Relaxed structures from a DFT study of C on O's site next to Mg on Zr's site in ZrO2 (P21/c); at a 3-fold site of O

They can include metastable forms, forms that only their symmetry keeps from distorting, and reference structures, such as a clean host or a free molecule. Many lattices were held, and may come from another functional. Learned potentials proposed many of the starting structures, and made any amorphous part.

A supercell with the defect (1 C, 1 Mg, 47 O and 23 Zr atoms, charge +2), relaxed in r2SCAN:
72
Lattice="-6.0151 5.2249 5.2704 -6.0151 -5.2249 5.2704 3.43 0 10.5114" pbc="T T T"
O -3.414 0.979 3.416
Zr -1.804 -0.243 3.754
Zr -4.688 -2.825 4.163
Zr -4.652 2.404 4.212
O -2.983 -1.731 4.501
O -1.132 1.284 5.172
O -5.786 -1.288 5.396
O -0.629 -1.286 5.359
O -5.791 3.963 5.391
O -3.885 1.705 6.082
O -3.892 -3.619 6.164
Zr -2.186 -2.393 6.407
Zr -2.125 2.766 6.393
Zr -5.105 0.208 6.793
Zr 0.071 0.199 6.773
O -3.399 -0.898 7.096
O -3.596 4.023 7.636
O -6.527 -3.895 7.824
O -6.717 1.308 7.779
O -1.539 1.321 7.8
O -6.249 -1.339 8.012
O -1.044 -1.312 7.996
O -6.285 3.847 7.983
O -9.509 0.931 8.677
O -4.349 0.918 8.703
O 0.808 0.898 8.659
C -4.209 4.18 8.812
Zr -7.833 -0.228 8.997
Zr -2.623 -0.214 8.993
Zr 2.506 -0.21 8.954
Zr -5.668 2.322 9.387
Zr -5.573 -2.753 9.486
O -3.767 -1.866 9.607
O -9.073 -1.544 9.987
O -7.135 1.231 10.426
O -1.985 1.297 10.402
O -6.597 -1.305 10.585
O -1.486 -1.236 10.619
O -4.731 1.827 11.214
O -4.809 -3.441 11.34
O 0.391 1.701 11.274
Zr -3.026 -2.425 11.603
Zr -2.983 2.783 11.704
Zr -11.227 0.208 11.97
Zr -5.912 0.238 12.035
Zr -0.804 0.223 12.029
O -4.175 -0.826 12.274
O -4.215 4.347 12.274
O 0.88 -0.901 12.361
O -2.407 -3.884 13.037
O -7.475 1.382 13.031
O -2.351 1.347 13.054
O -7.005 -1.337 13.164
O -1.894 -1.352 13.278
O -1.911 3.88 13.291
O -5.165 0.919 13.901
Zr -3.477 -0.219 14.243
Mg -8.122 -0.033 14.29
O -10.38 0.228 14.308
Zr -6.422 -2.813 14.661
Zr -6.392 2.419 14.676
O -4.711 -1.677 14.998
O -4.675 3.512 14.973
O -2.835 -3.961 15.669
O -7.902 1.325 15.714
O -2.786 1.272 15.658
O -7.635 -1.3 15.857
O -5.589 1.656 16.555
Zr -3.942 -2.374 16.881
Zr -3.956 2.801 16.867
Zr -6.876 0.221 17.301
O -5.203 -0.98 17.681

A supercell with the defect (1 C, 1 Mg, 47 O and 23 Zr atoms, charge +2), relaxed in HSE06:
72
Lattice="-6.0151 5.2249 5.2704 -6.0151 -5.2249 5.2704 3.43 0 10.5114" pbc="T T T"
O -3.407 0.988 3.393
Zr -1.809 -0.245 3.751
Zr -4.689 -2.821 4.166
Zr -4.648 2.397 4.211
O -2.994 -1.715 4.517
O -1.123 1.286 5.169
O -5.801 -1.288 5.402
O -0.638 -1.286 5.363
O -5.797 3.963 5.396
O -3.887 -3.626 6.147
O -3.869 1.67 6.05
Zr -2.19 -2.387 6.404
Zr -2.131 2.755 6.387
Zr -5.103 0.209 6.795
Zr 0.075 0.201 6.774
O -3.411 -0.917 7.118
O -3.634 3.981 7.57
O -6.506 -3.883 7.829
O -6.705 1.312 7.778
O -1.527 1.321 7.794
O -6.267 -1.328 8.02
O -1.055 -1.306 8.003
O -6.302 3.851 7.991
O 0.82 0.921 8.638
O -9.504 0.945 8.667
O -4.342 0.93 8.681
C -4.195 4.146 8.754
Zr 2.504 -0.208 8.95
Zr -7.843 -0.224 8.999
Zr -2.626 -0.212 8.99
Zr -5.664 2.319 9.384
Zr -5.59 -2.729 9.5
O -3.79 -1.832 9.638
O -9.066 -1.559 9.977
O -7.124 1.23 10.425
O -1.973 1.303 10.397
O -6.611 -1.306 10.598
O -1.502 -1.231 10.626
O -4.72 1.819 11.199
O -4.795 -3.469 11.308
O 0.401 1.69 11.258
Zr -3.034 -2.421 11.6
Zr -2.981 2.782 11.712
Zr -11.23 0.217 11.967
Zr -5.915 0.247 12.048
Zr -0.797 0.225 12.029
O -4.2 -0.848 12.305
O -4.226 4.329 12.294
O 0.868 -0.914 12.376
O -2.398 -3.884 13.034
O -2.343 1.344 13.047
O -7.463 1.395 13.03
O -7.028 -1.334 13.171
O -1.91 -1.35 13.286
O -1.924 3.88 13.299
O -5.155 0.942 13.888
Zr -3.483 -0.221 14.243
Mg -8.119 -0.018 14.307
O -10.332 0.189 14.261
Zr -6.422 -2.811 14.662
Zr -6.384 2.429 14.681
O -4.728 -1.655 15.02
O -4.687 3.538 14.995
O -2.827 -3.957 15.665
O -7.885 1.343 15.721
O -2.779 1.274 15.655
O -7.642 -1.298 15.875
O -5.575 1.649 16.542
Zr -3.955 -2.365 16.881
Zr -3.956 2.807 16.868
Zr -6.868 0.23 17.307
O -5.211 -0.981 17.695

A supercell with the defect (1 C, 1 Mg, 47 O and 23 Zr atoms, charge +2), relaxed in PBEsol:
72
Lattice="-6.0151 5.2249 5.2704 -6.0151 -5.2249 5.2704 3.43 0 10.5114" pbc="T T T"
O -3.416 0.971 3.415
Zr -1.806 -0.25 3.756
Zr -4.692 -2.832 4.166
Zr -4.654 2.395 4.213
O -2.987 -1.73 4.506
O -1.13 1.28 5.177
O -5.791 -1.286 5.397
O -0.632 -1.288 5.362
O -5.792 3.966 5.389
O -3.881 1.696 6.077
O -3.893 -3.615 6.154
Zr -2.184 -2.387 6.407
Zr -2.123 2.764 6.39
Zr -5.223 -5.001 6.698
Zr -5.107 0.213 6.797
Zr 0.069 0.202 6.779
O -3.406 -0.906 7.106
O -3.612 4.018 7.607
O -6.539 -3.886 7.825
O -6.716 1.311 7.78
O -1.538 1.317 7.802
O -6.251 -1.337 8.015
O -1.049 -1.312 8.001
O -6.286 3.85 7.983
O -9.506 0.93 8.678
O -4.345 0.923 8.698
O 0.812 0.901 8.657
C -4.234 4.182 8.78
Zr -7.829 -0.233 8.998
Zr -2.623 -0.221 8.995
Zr 2.509 -0.217 8.954
Zr -5.669 2.318 9.386
Zr -5.58 -2.758 9.493
O -3.778 -1.854 9.623
O -9.065 -1.562 9.974
O -7.132 1.227 10.429
O -1.983 1.294 10.405
O -6.599 -1.308 10.589
O -1.49 -1.236 10.622
O -4.723 1.821 11.209
O -4.8 -3.455 11.333
O 0.392 1.699 11.274
Zr -3.024 -2.418 11.607
Zr -2.977 2.784 11.711
Zr -5.91 0.246 12.038
Zr -0.804 0.227 12.032
O -4.184 -0.835 12.289
O -4.221 4.337 12.286
O 0.877 -0.906 12.368
O -2.404 -3.885 13.041
O -7.466 1.388 13.03
O -2.349 1.344 13.058
O -7.011 -1.346 13.163
O -1.899 -1.355 13.28
O -1.912 3.877 13.296
O -5.161 0.922 13.901
Zr -3.477 -0.229 14.247
Mg -8.125 -0.038 14.295
O -10.403 0.242 14.265
Zr -6.427 -2.824 14.662
Zr -6.39 2.416 14.682
O -4.719 -1.676 15.003
O -4.68 3.517 14.982
O -2.84 -3.957 15.667
O -7.899 1.329 15.722
O -2.785 1.271 15.661
O -7.632 -1.304 15.872
O -5.584 1.656 16.555
Zr -3.946 -2.364 16.882
Zr -3.952 2.808 16.866
Zr -6.876 0.228 17.308
O -5.204 -0.973 17.682

A supercell with the defect (1 C, 1 Mg, 47 O and 23 Zr atoms, charge +2), relaxed in RPBE:
72
Lattice="-6.0151 5.2249 5.2704 -6.0151 -5.2249 5.2704 3.43 0 10.5114" pbc="T T T"
O -3.411 0.982 3.425
Zr -1.801 -0.245 3.754
Zr -4.69 -2.83 4.162
Zr -4.652 2.402 4.214
O -2.98 -1.737 4.487
O -1.138 1.284 5.171
O -5.776 -1.287 5.394
O -0.623 -1.283 5.357
O -5.785 3.963 5.388
O -3.891 1.719 6.101
O -3.89 -3.619 6.181
Zr -2.183 -2.389 6.407
Zr -2.116 2.771 6.392
Zr -5.107 0.212 6.792
Zr 0.074 0.203 6.769
O -3.393 -0.887 7.08
O -3.582 4.038 7.659
O -6.53 -3.896 7.825
O -6.726 1.308 7.777
O -1.549 1.32 7.802
O -6.237 -1.343 8.008
O -1.031 -1.315 7.992
O -6.274 3.845 7.98
O -9.51 0.926 8.683
O -4.354 0.903 8.724
O 0.801 0.882 8.675
C -4.224 4.176 8.839
Zr -7.829 -0.233 8.995
Zr -2.619 -0.219 8.992
Zr 2.508 -0.216 8.955
Zr -5.667 2.32 9.388
Zr -5.564 -2.758 9.481
O -3.747 -1.897 9.578
O -9.077 -1.534 9.994
O -7.145 1.23 10.428
O -1.997 1.296 10.402
O -6.586 -1.299 10.577
O -1.473 -1.235 10.614
O -4.738 1.841 11.229
O 0.388 1.708 11.283
O -4.822 -3.412 11.366
Zr -3.021 -2.424 11.604
Zr -2.982 2.789 11.7
Zr -11.223 0.206 11.973
Zr -5.909 0.242 12.03
Zr -0.807 0.229 12.027
O -4.157 -0.804 12.247
O 0.888 -0.892 12.345
O -4.202 4.366 12.253
O -2.415 -3.882 13.041
O -7.486 1.381 13.029
O -2.357 1.351 13.057
O -6.988 -1.343 13.157
O -1.882 -1.354 13.275
O -1.9 3.88 13.29
O -5.173 0.904 13.912
Zr -3.473 -0.223 14.241
Mg -8.134 -0.042 14.281
O -10.393 0.23 14.356
Zr -6.423 -2.817 14.658
Zr -6.398 2.412 14.673
O -4.702 -1.69 14.98
O -4.666 3.491 14.951
O -2.842 -3.964 15.671
O -7.915 1.319 15.717
O -2.791 1.268 15.658
O -7.631 -1.303 15.85
O -5.593 1.657 16.563
Zr -3.936 -2.375 16.88
Zr -3.957 2.802 16.864
Zr -6.88 0.218 17.3
O -5.202 -0.981 17.672
